Relaxed point defects in Sc6Hf2WC8 (Cm)

Each is one defect in a periodic cell, named by the atoms that it adds and removes. Nearby atoms may have rearranged, and its site needn't be the most stable one. Unless it was free, the lattice is the bulk crystal's, which may come from another functional.

One interstitial He atom (C8HeHf2Sc6W), relaxed in r2SCAN with the lattice free:
18
Lattice="5.7204 0 -0.0263 -8.5805 -4.9825 0.0394 -5.5106 0 -7.9963" pbc="T T T"
Hf -2.603 0 -7.995
C -10.261 -3.458 -6.568
C -1.68 -1.525 -6.607
C 1.114 0 -6.59
W -0.45 0 -5.499
Sc -6.556 -3.119 -5.384
Sc -3.696 -1.864 -5.397
C -8.503 -3.449 -4.072
C 0.078 -1.533 -4.112
He 2.868 0 -3.973
Sc -4.699 -3.177 -2.551
Sc -1.839 -1.805 -2.564
Hf 0.77 0 -2.523
C 1.897 -1.598 -1.373
C 4.725 0 -1.396
C -6.683 -3.384 -1.334
Sc -2.865 -3.274 0.007
Sc -0.005 -1.709 -0.006
